Relaxed structures: Fddd InOF(100) on R-3c CaCO3(21-34)

2 cells of InOF(100) on 1 of CaCO3(21-34), with [011] along [01-1-1]; the film is strained by −2.5% and −4.9% in the plane and +4.2% along its normal. The learned potential PET-MAD placed the film on the substrate, for up to three pairs of terminations. DFT then relaxed up to 6 Å on each side of the interface, with the rest of the substrate held and the rest of the film rigid, and the same atoms of each slab alone.

The strained slab of Fddd InOF(100) alone (44 F, 44 In and 44 O atoms), relaxed in r2SCAN+rVV10:
132
Lattice="6.2966 0 0 -2.316 12.6335 0 0 0 34.56" pbc="T T F"
F 1.906 5.144 6.584
F 0.737 11.469 6.583
O 5.897 0.067 8.094
In 2.606 6.159 8.082
O 4.74 6.385 8.094
In 1.447 12.477 8.082
O 3.833 1.937 8.213
O 2.674 8.253 8.213
In 5.89 2.05 8.547
In 4.731 8.368 8.547
F 1.338 3.097 8.644
F 0.179 9.417 8.644
F 0.862 6.171 9.296
F -0.297 12.492 9.3
In 3.099 2.943 9.888
O 3.152 5.089 9.91
In 5.265 5.503 9.925
In 1.94 9.26 9.887
O 1.992 11.406 9.909
In 4.106 11.819 9.925
O 5.264 3.403 10.028
O 4.106 9.719 10.029
F 0.228 1.238 10.659
F -0.925 7.557 10.657
F 2.349 7.534 11.048
F 3.511 1.218 11.05
O 2.075 3.373 11.743
In 2.085 5.56 11.701
O 0.918 9.69 11.743
In 0.926 11.877 11.7
O -0.005 5.189 11.788
O -1.163 11.506 11.788
In -0.012 3.03 11.852
In -1.169 9.347 11.852
F 3.919 5.963 12.634
F 2.76 12.276 12.635
F 4.48 2.901 12.822
F 3.323 9.214 12.822
O 2.683 0.22 13.602
O 0.577 1.97 13.601
In 2.66 2.369 13.62
In -0.557 6.136 13.62
O 1.525 6.537 13.602
O -0.581 8.287 13.601
In 1.502 8.686 13.62
In -1.715 12.453 13.62
F -0.521 4.253 14.526
F 2.624 4.255 14.52
F -1.679 10.569 14.526
F 1.466 10.572 14.52
O 5.832 0.218 15.45
In 5.809 2.368 15.432
In 2.591 6.136 15.431
O 4.673 6.535 15.45
In 4.651 8.685 15.432
In 1.433 12.453 15.431
O 3.725 1.97 15.45
O 2.567 8.287 15.45
F 1.341 2.684 16.362
F 0.761 5.84 16.361
F 0.183 9 16.362
F -0.397 12.157 16.361
In 3.171 2.978 17.291
O 5.253 3.378 17.272
O 3.147 5.128 17.272
In 5.23 5.528 17.29
In 2.013 9.295 17.291
O 4.095 9.695 17.272
O 1.989 11.445 17.272
In 4.072 11.844 17.29
F 0.055 1.097 18.19
F 3.206 1.094 18.196
F -1.103 7.414 18.19
F 2.048 7.411 18.196
In 0.022 2.978 19.102
O 2.104 3.377 19.12
O -0.002 5.128 19.121
In 2.082 5.527 19.103
In -1.136 9.295 19.102
O 0.946 9.694 19.12
O -1.161 11.445 19.121
In 0.924 11.843 19.103
F 4.488 2.682 20.031
F 3.91 5.842 20.032
F 3.33 8.999 20.031
F 2.752 12.159 20.032
O 2.683 0.22 20.942
O 0.577 1.97 20.942
O 1.525 6.537 20.942
O -0.581 8.287 20.942
In 2.66 2.369 20.961
In -0.557 6.136 20.961
In 1.502 8.686 20.961
In -1.715 12.453 20.961
F 2.837 4.277 21.753
F 1.679 10.594 21.753
F -0.384 4.296 21.948
F -1.542 10.612 21.948
In 2.638 6.107 22.689
In 1.48 12.424 22.689
O 5.89 0.226 22.791
O 3.726 1.934 22.828
In 5.835 2.374 22.822
O 4.732 6.543 22.791
O 2.568 8.25 22.828
In 4.677 8.691 22.822
F 1.398 2.982 23.544
F 0.24 9.298 23.544
F 0.868 6.053 23.905
F -0.29 12.37 23.905
O 3.175 5.126 24.508
O 2.017 11.443 24.508
O 5.223 3.353 24.643
In 5.211 5.543 24.641
O 4.065 9.669 24.643
In 4.053 11.86 24.641
In 3.15 2.884 24.696
In 1.992 9.201 24.696
F 0.361 1.217 25.338
F -0.797 7.534 25.338
F 3.615 1.132 25.89
F 2.457 7.449 25.89
In 1.795 5.521 26.03
In 0.637 11.838 26.03
O 2.074 3.477 26.386
O 0.916 9.794 26.386
In 0.032 2.983 26.478
O -0.149 5.147 26.479
In -1.126 9.3 26.478
O -1.307 11.464 26.479
F 5.462 2.199 28.036
F 4.304 8.516 28.036
